Relaxed surfaces of CoFePd6 (P4/mmm)

Miller indices refer to the conventional cell with roughly a = 3.8 Å, c = 7.7 Å. A slab's termination, or an adsorbate's site, needn't be the most stable one. Unless it was free, the lattice is the bulk crystal's, which may come from another functional.

A (112) slab (5 Co, 5 Fe and 30 Pd atoms, net moment 38.1 μB), relaxed in r2SCAN:
40
Lattice="5.4382 0 0 0 9.4686 0 0 0 23.1943" pbc="T T F"
Pd 1.372 0.828 7.135
Pd 4.066 0.828 7.135
Pd 2.719 3.161 7.124
Pd 1.342 5.552 7.141
Pd 4.097 5.552 7.141
Pd 0 7.896 7.165
Fe 0 3.187 7.291
Co 2.719 7.932 7.294
Fe 2.719 1.605 9.29
Co 0 6.342 9.29
Pd 0 1.615 9.369
Pd 1.368 3.976 9.364
Pd 4.07 3.976 9.364
Pd 2.719 6.356 9.383
Pd 1.35 8.741 9.399
Pd 4.088 8.741 9.399
Fe 0 0.049 11.597
Pd 2.719 0.049 11.597
Pd 1.359 2.419 11.59
Pd 4.079 2.419 11.59
Pd 0 4.783 11.597
Co 2.719 4.783 11.597
Pd 1.359 7.148 11.604
Pd 4.079 7.148 11.604
Pd 1.35 0.826 13.795
Pd 4.088 0.826 13.795
Pd 2.719 3.211 13.812
Pd 1.368 5.591 13.83
Pd 4.07 5.591 13.83
Pd 0 7.952 13.825
Co 0 3.225 13.904
Fe 2.719 7.962 13.905
Co 2.719 1.635 15.901
Fe 0 6.38 15.903
Pd 0 1.671 16.029
Pd 1.342 4.015 16.054
Pd 4.097 4.015 16.054
Pd 2.719 6.406 16.071
Pd 1.372 8.739 16.059
Pd 4.066 8.739 16.059

A (001) slab (2 Co, 2 Fe and 12 Pd atoms, net moment 15.4 μB), relaxed in r2SCAN with the first 8 atoms held:
16
Lattice="3.8454 0 0 0 3.8454 0 0 0 27.8351" pbc="T T F"
Fe 0 0 11.016
Pd 1.923 1.923 11.016
Pd 1.923 0 12.944
Pd 0 1.923 12.944
Co 0 0 14.891
Pd 1.923 1.923 14.891
Pd 1.923 0 16.838
Pd 0 1.923 16.838
Pd 1.923 1.923 7.13
Co 0 0 7.277
Pd 1.923 0 9.097
Pd 0 1.923 9.097
Fe 0 0 18.83
Pd 1.923 1.923 18.765
Pd 1.923 0 20.651
Pd 0 1.923 20.651

A (113) slab (12 Co, 12 Fe and 72 Pd atoms, net moment 91.5 μB), relaxed in r2SCAN:
96
Lattice="5.4382 0 0 0 22.5053 0 0 0 25.518" pbc="T T F"
Pd 0 20.473 7.285
Co 2.719 20.729 7.386
Pd 1.365 0.412 7.626
Pd 4.074 0.412 7.626
Pd 1.361 11.804 7.711
Pd 4.078 11.804 7.711
Pd 0 14.068 8.025
Pd 2.719 2.688 8.088
Fe 2.719 13.964 8.243
Fe 0 2.715 8.272
Pd 1.381 16.343 8.543
Pd 4.057 16.343 8.543
Pd 1.342 5.018 8.551
Pd 4.096 5.018 8.551
Pd 2.719 18.657 8.843
Co 0 18.601 8.996
Pd 0 7.279 9.068
Co 2.719 7.326 9.174
Pd 1.375 9.606 9.39
Pd 4.063 9.606 9.39
Pd 1.351 20.962 9.581
Pd 4.087 20.962 9.581
Fe 2.719 0.756 9.903
Fe 0 12.001 9.904
Pd 0 0.756 9.967
Pd 2.719 11.891 10.013
Pd 1.355 14.272 10.388
Pd 4.083 14.272 10.388
Pd 1.369 3.052 10.45
Pd 4.069 3.052 10.45
Co 0 5.374 10.829
Co 2.719 16.63 10.793
Pd 2.719 5.385 10.896
Pd 0 16.585 10.893
Pd 1.369 18.901 11.298
Pd 4.07 18.901 11.298
Pd 1.354 7.73 11.425
Pd 4.084 7.73 11.425
Pd 0 10.058 11.728
Fe 2.719 9.957 11.759
Fe 0 21.243 11.853
Pd 2.719 21.213 11.9
Pd 1.357 1.031 12.3
Pd 4.081 1.031 12.3
Pd 1.367 12.323 12.31
Pd 4.071 12.323 12.31
Co 0 14.627 12.731
Pd 2.719 14.644 12.723
Pd 0 3.344 12.795
Co 2.719 3.362 12.787
Pd 1.352 5.665 13.208
Pd 4.086 5.665 13.208
Pd 1.362 16.958 13.218
Pd 4.076 16.958 13.218
Pd 0 19.281 13.618
Fe 2.719 19.251 13.665
Pd 2.719 7.93 13.79
Fe 0 8.031 13.759
Pd 1.365 10.258 14.093
Pd 4.073 10.258 14.093
Pd 1.351 21.593 14.22
Pd 4.088 21.593 14.22
Pd 2.719 1.403 14.625
Pd 0 12.603 14.622
Co 0 1.359 14.725
Co 2.719 12.615 14.689
Pd 1.364 3.716 15.13
Pd 4.074 3.716 15.13
Pd 1.35 14.936 15.068
Pd 4.088 14.936 15.068
Pd 0 6.097 15.505
Fe 2.719 5.988 15.614
Fe 0 17.233 15.615
Pd 2.719 17.233 15.551
Pd 1.368 19.532 15.937
Pd 4.07 19.532 15.937
Pd 1.344 8.383 16.128
Pd 4.094 8.383 16.128
Co 0 10.662 16.344
Pd 2.719 10.71 16.45
Co 2.719 21.893 16.522
Pd 0 21.837 16.675
Pd 1.338 1.645 16.975
Pd 4.1 1.645 16.975
Pd 1.377 12.971 16.967
Pd 4.062 12.971 16.967
Fe 2.719 15.273 17.246
Fe 0 4.025 17.275
Pd 0 15.301 17.43
Pd 2.719 3.92 17.493
Pd 1.358 6.184 17.807
Pd 4.08 6.184 17.807
Pd 1.354 17.577 17.892
Pd 4.084 17.577 17.892
Co 0 19.765 18.132
Pd 2.719 20.021 18.233

A (100) slab (3 Co, 3 Fe and 18 Pd atoms, net moment 22.5 μB), relaxed in r2SCAN with the first 8 atoms held:
24
Lattice="3.8454 0 0 0 7.7511 0 0 0 23.8935" pbc="T T F"
Co 0 0 10.985
Pd 1.923 1.947 10.985
Fe 0 3.876 10.985
Pd 1.923 5.804 10.985
Pd 1.923 0 12.908
Pd 0 1.947 12.908
Pd 1.923 3.876 12.908
Pd 0 5.804 12.908
Pd 1.923 1.99 7.092
Pd 1.923 5.761 7.092
Co 0 0 7.27
Fe 0 3.876 7.271
Pd 1.923 0 9.035
Pd 0 1.95 9.059
Pd 1.923 3.876 9.05
Pd 0 5.801 9.059
Pd 1.923 1.972 14.825
Pd 1.923 5.779 14.825
Co 0 0 14.873
Fe 0 3.876 14.918
Pd 1.923 0 16.675
Pd 0 1.927 16.72
Pd 1.923 3.876 16.744
Pd 0 5.824 16.72
